Relaxed structures: I4/mmm SrO2(001) on I4/mmm Ba2SnO4(001)

5 cells of SrO2(001) on 4 of Ba2SnO4(001), with [2-10] along [010]; the film is strained by +5.0% and +5.0% in the plane and −2.3% along its normal. The learned potential PET-MAD placed the film on the substrate, for up to three pairs of terminations. DFT then relaxed up to 6 Å on each side of the interface, with the rest of the substrate held and the rest of the film rigid, and the same atoms of each slab alone.

The interface (24 Ba, 108 O, 12 Sn and 30 Sr atoms), relaxed in r2SCAN+rVV10:
174
Lattice="8.2876 0 0 0 8.2876 0 0 0 50.4" pbc="T T F"
O 4.139 0.004 6.521
O 8.283 0.004 6.521
O 4.139 4.147 6.521
O 8.283 4.147 6.521
Ba 2.072 2.072 6.619
Ba 6.216 2.072 6.619
Ba 2.072 6.216 6.619
Ba 6.216 6.216 6.619
O 2.069 0.001 8.563
Sn 4.14 0.001 8.561
O 6.213 0.001 8.563
Sn 8.284 0.001 8.561
O 4.142 2.074 8.563
O 8.286 2.074 8.563
O 2.069 4.144 8.563
Sn 4.14 4.145 8.561
O 6.213 4.144 8.563
Sn 8.284 4.145 8.561
O 4.142 6.217 8.563
O 8.286 6.217 8.563
Ba 2.067 2.071 10.505
Ba 6.211 2.071 10.505
Ba 2.067 6.215 10.505
Ba 6.211 6.215 10.505
O -0.001 0.005 10.63
O 4.143 0.005 10.63
O -0.001 4.149 10.63
O 4.143 4.149 10.63
O 2.072 2.072 13.126
O 6.216 2.072 13.126
O 2.072 6.216 13.126
O 6.216 6.216 13.126
Ba 0 0 13.25
Ba 4.144 0 13.25
Ba 0 4.144 13.25
Ba 4.144 4.144 13.25
O 2.072 0 15.197
O 6.216 0 15.197
O 0 2.072 15.197
Sn 2.072 2.072 15.197
O 4.144 2.072 15.197
Sn 6.216 2.072 15.197
O 2.072 4.144 15.197
O 6.216 4.144 15.197
O 0 6.216 15.197
Sn 2.072 6.216 15.197
O 4.144 6.216 15.197
Sn 6.216 6.216 15.197
Ba 0 0 17.143
Ba 4.144 0 17.143
Ba 0 4.144 17.143
Ba 4.144 4.144 17.143
O 2.072 2.072 17.268
O 6.216 2.072 17.268
O 2.072 6.216 17.268
O 6.216 6.216 17.268
O 8.283 4.145 19.748
O 4.146 0.002 19.792
O 4.147 4.149 19.771
O 0 8.286 19.77
Ba 2.083 2.068 19.89
Ba 6.211 2.063 19.891
Ba 2.077 6.228 19.891
Ba 6.205 6.222 19.892
Sn 0 0.001 21.845
O 0.006 2.062 21.798
Sn 4.142 4.147 21.846
O 6.204 4.139 21.808
Sn 8.287 4.144 21.803
O 2.081 4.154 21.794
O 8.279 6.226 21.804
O 2.081 -0.001 21.857
Sn 4.145 0.004 21.877
O 6.209 0.004 21.862
O 4.143 2.068 21.857
O 4.147 6.227 21.863
Ba 1.998 2.01 23.754
Ba 6.147 2.151 23.761
O 0.005 4.135 23.809
Ba 2.135 6.147 23.757
Ba 6.291 6.287 23.764
O 4.132 4.145 23.907
O 0.005 8.284 23.906
O 4.146 0.011 23.97
O 1.867 1.356 26.34
O 8.283 4.196 26.337
O 2.823 6.06 26.337
O 6.408 7.006 26.346
O 5.458 2.311 26.35
Sr 4.146 0.031 26.674
Sr 7.778 1.738 27.079
Sr 2.465 3.672 27.059
Sr 5.834 4.695 27.089
Sr 0.511 6.653 27.069
O 1.646 0.606 27.61
O 4.69 2.541 27.609
O 3.586 5.835 27.6
O 6.636 7.791 27.596
O 8.28 4.226 27.843
O 4.083 0.16 29.448
O 7.368 1.802 29.46
O 2.428 3.455 29.46
O 5.692 5.149 29.466
O 0.778 6.844 29.47
Sr 1.73 0.833 30.171
Sr 4.965 2.461 30.167
Sr 3.323 5.874 30.155
Sr 6.602 7.489 30.156
Sr 0.026 4.121 30.263
O 7.552 1.528 30.903
O 2.579 3.185 30.903
O 5.894 4.843 30.903
O 0.922 6.5 30.903
O 4.237 8.158 30.903
O 1.75 0.699 32.654
O 5.065 2.356 32.654
O 0.092 4.014 32.654
O 3.407 5.671 32.654
O 6.722 7.329 32.654
Sr 7.552 1.528 33.4
Sr 2.579 3.186 33.4
Sr 5.894 4.843 33.4
Sr 0.922 6.501 33.4
Sr 4.237 8.158 33.4
O 1.75 0.699 34.148
O 5.066 2.357 34.148
O 0.093 4.014 34.148
O 3.408 5.672 34.148
O 6.723 7.329 34.148
O 7.551 1.528 35.898
O 2.579 3.185 35.898
O 5.894 4.843 35.898
O 0.921 6.5 35.898
O 4.236 8.158 35.898
Sr 1.751 0.699 36.644
Sr 5.066 2.357 36.644
Sr 0.093 4.014 36.644
Sr 3.408 5.672 36.644
Sr 6.723 7.33 36.644
O 7.552 1.528 37.391
O 2.579 3.185 37.391
O 5.894 4.843 37.391
O 0.922 6.5 37.391
O 4.237 8.158 37.391
O 1.75 0.699 39.142
O 5.065 2.356 39.142
O 0.092 4.014 39.142
O 3.407 5.671 39.142
O 6.722 7.329 39.142
Sr 7.402 1.533 39.863
Sr 2.43 3.191 39.863
Sr 5.745 4.848 39.863
Sr 0.772 6.506 39.863
Sr 4.087 8.163 39.863
O 1.411 0.725 40.59
O 4.726 2.382 40.59
O 8.041 4.04 40.59
O 3.069 5.697 40.59
O 6.384 7.355 40.59
O 7.381 1.579 42.358
O 2.408 3.237 42.358
O 5.723 4.894 42.358
O 0.751 6.552 42.358
O 4.066 8.209 42.358
Sr 1.55 0.689 43.066
Sr 4.865 2.347 43.066
Sr 8.18 4.004 43.066
Sr 3.208 5.662 43.066
Sr 6.523 7.319 43.066
O 7.297 1.445 43.855
O 2.325 3.102 43.855
O 5.64 4.76 43.855
O 0.667 6.417 43.855
O 3.982 8.075 43.855

The strained slab of I4/mmm SrO2(001) alone (60 O and 30 Sr atoms), relaxed in r2SCAN+rVV10:
90
Lattice="8.2876 0 0 0 8.2876 0 0 0 30.72" pbc="T T F"
O 1.664 0.756 6.564
O 4.979 2.413 6.564
O 0.006 4.07 6.564
O 3.321 5.728 6.564
O 6.637 7.386 6.564
Sr 4.137 0.031 7.342
Sr 7.452 1.688 7.342
Sr 2.479 3.346 7.342
Sr 5.795 5.003 7.342
Sr 0.822 6.661 7.342
O 1.601 1.009 8.039
O 4.916 2.667 8.038
O 8.231 4.325 8.038
O 3.259 5.982 8.039
O 6.573 7.639 8.039
O 4.026 0.229 9.803
O 7.341 1.886 9.803
O 2.369 3.544 9.803
O 5.684 5.201 9.803
O 0.711 6.858 9.803
Sr 1.655 0.857 10.516
Sr 4.97 2.514 10.516
Sr 8.285 4.172 10.516
Sr 3.312 5.829 10.516
Sr 6.627 7.487 10.516
O 7.549 1.542 11.232
O 2.576 3.2 11.232
O 5.891 4.857 11.232
O 0.919 6.515 11.232
O 4.234 8.172 11.232
O 1.747 0.713 12.982
O 5.062 2.37 12.982
O 0.089 4.028 12.982
O 3.404 5.686 12.982
O 6.719 7.343 12.982
Sr 7.549 1.542 13.728
Sr 2.576 3.2 13.728
Sr 5.891 4.857 13.728
Sr 0.919 6.515 13.728
Sr 4.234 8.172 13.728
O 1.747 0.713 14.476
O 5.062 2.371 14.476
O 0.09 4.028 14.476
O 3.405 5.686 14.476
O 6.72 7.343 14.476
O 7.548 1.542 16.226
O 2.575 3.199 16.226
O 5.89 4.857 16.226
O 0.918 6.514 16.226
O 4.233 8.172 16.226
Sr 1.748 0.714 16.972
Sr 5.063 2.371 16.972
Sr 0.09 4.029 16.972
Sr 3.405 5.686 16.972
Sr 6.72 7.344 16.972
O 7.549 1.542 17.72
O 2.576 3.2 17.72
O 5.891 4.857 17.72
O 0.919 6.515 17.72
O 4.234 8.172 17.72
O 1.747 0.713 19.47
O 5.062 2.37 19.47
O 0.089 4.028 19.47
O 3.404 5.686 19.47
O 6.719 7.343 19.47
Sr 7.399 1.547 20.192
Sr 2.427 3.205 20.192
Sr 5.742 4.862 20.192
Sr 0.769 6.52 20.192
Sr 4.084 8.178 20.192
O 1.408 0.739 20.918
O 4.723 2.396 20.918
O 8.038 4.054 20.918
O 3.066 5.711 20.918
O 6.381 7.369 20.918
O 7.378 1.593 22.686
O 2.405 3.251 22.686
O 5.72 4.908 22.686
O 0.748 6.566 22.686
O 4.063 8.223 22.686
Sr 1.547 0.703 23.394
Sr 4.862 2.361 23.394
Sr 8.177 4.018 23.394
Sr 3.204 5.676 23.394
Sr 6.519 7.333 23.394
O 7.294 1.459 24.183
O 2.322 3.116 24.183
O 5.637 4.774 24.183
O 0.664 6.431 24.183
O 3.979 8.089 24.183
